Relaxed crystal structures

Tb3MoB7 (Cmcm), relaxed in r2SCAN:
{"group": "Cmcm", "cell": {"a": 3.488, "b": 16.06, "c": 9.491}, "sites": [["Tb", "4c", 0, 0.243, 0.25], ["Tb", "8f", 0, 0.1063, 0.5605], ["Mo", "4c", 0, 0.054, 0.25], ["B", "4c", 0, 0.4578, 0.25], ["B", "8f", 0, 0.2727, 0.5332], ["B", "8f", 0, 0.3654, 0.6475], ["B", "8f", 0, 0.4798, 0.5926]]}

Sc3MoB7 (Cmcm), relaxed in r2SCAN:
{"group": "Cmcm", "cell": {"a": 3.308, "b": 15.107, "c": 9.157}, "sites": [["Sc", "4c", 0, 0.2454, 0.25], ["Sc", "8f", 0, 0.1075, 0.5565], ["Mo", "4c", 0, 0.051, 0.25], ["B", "4c", 0, 0.4439, 0.25], ["B", "8f", 0, 0.2714, 0.5329], ["B", "8f", 0, 0.3638, 0.6469], ["B", "8f", 0, 0.484, 0.59]]}

Ho3WB7 (Cmcm), relaxed in r2SCAN:
{"group": "Cmcm", "cell": {"a": 3.447, "b": 15.893, "c": 9.437}, "sites": [["Ho", "4c", 0, 0.2439, 0.25], ["Ho", "8f", 0, 0.1068, 0.56], ["W", "4c", 0, 0.0535, 0.25], ["B", "4c", 0, 0.455, 0.25], ["B", "8f", 0, 0.2723, 0.5337], ["B", "8f", 0, 0.3651, 0.6471], ["B", "8f", 0, 0.4805, 0.5918]]}
